Relaxed structures from a DFT study of interstitial Na at the extrinsic stacking fault on (0001) in GaN (P63mc)

They can include metastable forms and reference structures, such as a clean host or a free molecule. Learned potentials proposed many of the starting structures, and made any amorphous part.

A guest at one site (Ga132N132Na, charge +1), relaxed in r2SCAN:
265
Lattice="9.551 -5.5143 0 0 11.0286 0 0 0 28.5262" pbc="T T T"
N 4.778 -2.758 1.939
N 7.962 -2.758 1.939
N 0.003 -0.001 1.94
N 3.186 -0.001 1.943
N 6.37 -0.001 1.94
N 1.595 2.756 1.943
N 4.778 2.756 1.943
N 7.962 2.756 1.939
N 0.003 5.513 1.939
N 3.186 5.513 1.94
N 6.37 5.513 1.939
N 1.594 8.27 1.939
Ga 6.37 -3.677 2.57
Ga 1.594 -0.921 2.571
Ga 4.779 -0.921 2.571
Ga 7.962 -0.92 2.569
Ga 0.002 1.837 2.571
Ga 3.186 1.837 2.574
Ga 6.371 1.837 2.571
Ga 1.594 4.595 2.571
Ga 4.779 4.595 2.571
Ga 7.961 4.594 2.569
Ga 0.003 7.351 2.57
Ga 3.186 7.352 2.569
N 6.37 -3.677 4.525
N 4.78 -0.922 4.527
N 7.963 -0.92 4.524
N 0 1.837 4.527
N 3.186 1.837 4.533
N 6.373 1.837 4.527
N 1.593 4.597 4.527
N 4.779 4.597 4.527
N 7.961 4.594 4.524
N 0.003 7.351 4.525
N 3.186 7.352 4.524
N 1.593 10.106 4.527
Ga 7.959 -2.756 5.154
Ga 3.186 -0.006 5.151
Ga 6.373 -0.002 5.151
Ga 1.59 2.759 5.151
Ga 4.783 2.759 5.151
Ga 7.965 2.758 5.154
Ga 0 5.515 5.154
Ga 3.186 5.516 5.151
Ga 6.373 5.515 5.154
Ga 1.595 8.267 5.154
Ga 4.778 8.267 5.154
Ga 0 11.026 5.151
N 7.956 -2.755 7.113
N 3.187 -0.012 7.112
N 6.375 -0.004 7.11
N 9.548 0.003 7.113
N 1.585 2.762 7.112
N 4.788 2.762 7.112
N 7.968 2.759 7.113
N 3.187 5.519 7.111
N 6.376 5.517 7.113
N 9.549 5.511 7.111
N 1.594 8.263 7.113
N 4.779 8.263 7.113
Ga 6.37 -3.677 7.749
Ga 9.541 -3.682 7.726
Ga 4.789 -0.929 7.726
Ga 3.187 1.837 7.704
Ga 6.384 1.832 7.726
Ga 1.592 4.608 7.726
Ga 4.781 4.608 7.726
Ga 0.003 7.351 7.749
Ga 1.584 10.099 7.726
Ga 7.964 -0.921 7.751
Ga 7.96 4.593 7.751
Ga 3.187 7.354 7.751
N 3.187 1.837 9.638
N 6.37 -3.677 9.709
N 9.516 -3.688 9.692
N 4.807 -0.948 9.692
N 7.963 -0.921 9.712
N 6.408 1.826 9.692
N 1.585 4.632 9.692
N 4.788 4.632 9.692
N 7.961 4.593 9.712
N 0.003 7.351 9.709
N 3.187 7.353 9.712
N 1.567 10.081 9.692
Ga 3.187 -0.125 10.254
Ga 1.488 2.818 10.254
Ga 4.886 2.818 10.254
Ga 7.941 -2.753 10.356
Ga 6.377 -0.005 10.35
Ga 9.539 0.014 10.356
Ga 7.983 2.761 10.356
Ga 3.187 5.52 10.35
Ga 6.386 5.529 10.356
Ga 9.548 5.51 10.35
Ga 1.589 8.249 10.356
Ga 4.784 8.249 10.356
Na 3.187 1.837 11.657
N 4.784 -2.762 12.311
N 7.956 -2.761 12.311
N 3.187 -0.065 12.339
N 6.405 -0.021 12.31
N 1.539 2.788 12.339
N 4.834 2.788 12.339
N 7.968 2.753 12.311
N 0.002 5.52 12.311
N 6.371 5.52 12.311
N 9.52 5.493 12.31
N 3.187 5.553 12.31
N 1.589 8.266 12.311
Ga 6.373 -1.857 12.968
Ga 9.521 -1.82 12.98
Ga 7.979 0.924 12.968
Ga 6.403 3.694 12.98
Ga 1.581 6.444 12.968
Ga 4.793 6.444 12.968
Ga 7.945 6.439 12.968
Ga 0 9.171 12.968
Ga 3.187 9.151 12.98
Ga 1.487 0.856 13.057
Ga 4.886 0.856 13.057
Ga 3.187 3.799 13.057
N 7.963 -4.593 14.917
N 6.367 -1.84 14.917
N 9.544 -1.834 14.928
N 7.961 0.921 14.917
N 6.38 3.681 14.928
N 1.593 6.43 14.917
N 4.781 6.43 14.917
N 0.006 9.189 14.917
N 3.187 9.178 14.928
N 1.584 0.912 14.962
N 4.789 0.912 14.962
N 3.187 3.688 14.962
Ga 6.37 -3.677 15.573
Ga 9.537 -3.666 15.591
Ga 4.777 -0.94 15.591
Ga 7.953 -0.915 15.576
Ga 3.187 1.837 15.584
Ga 6.387 1.848 15.591
Ga 1.576 4.603 15.591
Ga 4.797 4.603 15.591
Ga 7.971 4.599 15.576
Ga 3.187 7.341 15.576
Ga 0.003 7.351 15.573
Ga 1.596 10.088 15.591
N 6.37 -3.677 17.517
N 4.778 -0.925 17.527
N 7.958 -0.918 17.519
N 0 1.84 17.527
N 3.186 1.837 17.522
N 6.373 1.84 17.527
N 1.591 4.596 17.527
N 4.782 4.596 17.527
N 7.966 4.597 17.519
N 3.186 7.346 17.519
N 0.003 7.351 17.517
N 1.595 10.104 17.527
Ga 7.958 -2.755 18.174
Ga 0.004 0 18.174
Ga 3.186 -0.002 18.175
Ga 6.369 0 18.174
Ga 9.549 0.001 18.174
Ga 1.594 2.757 18.175
Ga 4.779 2.757 18.175
Ga 7.966 2.759 18.174
Ga 3.186 5.512 18.174
Ga 6.375 5.515 18.174
Ga 1.595 8.265 18.174
Ga 4.777 8.265 18.174
N 7.961 -2.757 20.115
N 0.003 -0.001 20.115
N 3.186 -0.001 20.115
N 6.369 -0.001 20.115
N 1.595 2.756 20.115
N 4.778 2.756 20.115
N 7.963 2.757 20.115
N 0.001 5.514 20.115
N 3.186 5.512 20.115
N 6.372 5.514 20.115
N 1.595 8.269 20.115
N 4.778 8.269 20.115
Ga 6.37 -3.677 20.761
Ga 1.595 -0.921 20.759
Ga 4.778 -0.921 20.759
Ga 7.961 -0.92 20.76
Ga 0.002 1.838 20.759
Ga 3.186 1.837 20.76
Ga 6.371 1.838 20.759
Ga 1.594 4.594 20.759
Ga 4.779 4.594 20.759
Ga 7.963 4.595 20.76
Ga 0.003 7.351 20.761
Ga 3.186 7.35 20.76
N 6.37 -3.677 22.704
N 1.595 -0.92 22.703
N 4.778 -0.92 22.703
N 7.962 -0.92 22.704
N 0.003 1.837 22.703
N 3.186 1.837 22.704
N 6.37 1.837 22.703
N 1.594 4.594 22.703
N 4.778 4.594 22.703
N 7.962 4.594 22.704
N 0.003 7.351 22.704
N 3.186 7.351 22.704
Ga 4.778 -2.758 23.345
Ga 7.962 -2.758 23.345
Ga 0.003 -0.001 23.345
Ga 3.186 -0.001 23.345
Ga 6.37 -0.001 23.345
Ga 1.594 2.756 23.345
Ga 4.778 2.756 23.345
Ga 7.962 2.756 23.345
Ga 0.003 5.513 23.345
Ga 3.186 5.513 23.345
Ga 6.37 5.513 23.345
Ga 1.595 8.27 23.345
N 4.778 -2.758 25.292
N 7.962 -2.758 25.292
N 0.003 -0.001 25.292
N 3.186 -0.001 25.292
N 6.37 -0.001 25.292
N 1.595 2.756 25.292
N 4.778 2.756 25.292
N 7.962 2.756 25.292
N 0.003 5.513 25.292
N 3.186 5.513 25.292
N 6.37 5.513 25.292
N 1.595 8.27 25.292
Ga 6.37 -3.677 25.929
Ga 1.595 -0.92 25.93
Ga 4.778 -0.92 25.93
Ga 7.962 -0.92 25.929
Ga 0.003 1.837 25.93
Ga 3.186 1.837 25.93
Ga 6.37 1.837 25.93
Ga 1.595 4.594 25.93
Ga 4.778 4.594 25.93
Ga 7.962 4.594 25.929
Ga 0.003 7.351 25.929
Ga 3.186 7.351 25.929
N 6.37 -3.677 27.879
N 1.595 -0.92 27.88
N 4.778 -0.92 27.88
N 7.962 -0.92 27.879
N 0.003 1.837 27.88
N 3.186 1.837 27.881
N 6.37 1.837 27.88
N 1.595 4.594 27.88
N 4.778 4.594 27.88
N 7.962 4.594 27.879
N 0.003 7.351 27.879
N 3.186 7.351 27.879
Ga 4.778 -2.758 28.513
Ga 7.962 -2.758 28.513
Ga 0.003 -0.001 28.514
Ga 3.186 -0.001 28.515
Ga 6.37 -0.001 28.514
Ga 1.595 2.756 28.515
Ga 4.778 2.756 28.515
Ga 7.962 2.756 28.513
Ga 0.003 5.513 28.513
Ga 3.186 5.513 28.514
Ga 6.37 5.513 28.513
Ga 1.594 8.27 28.513
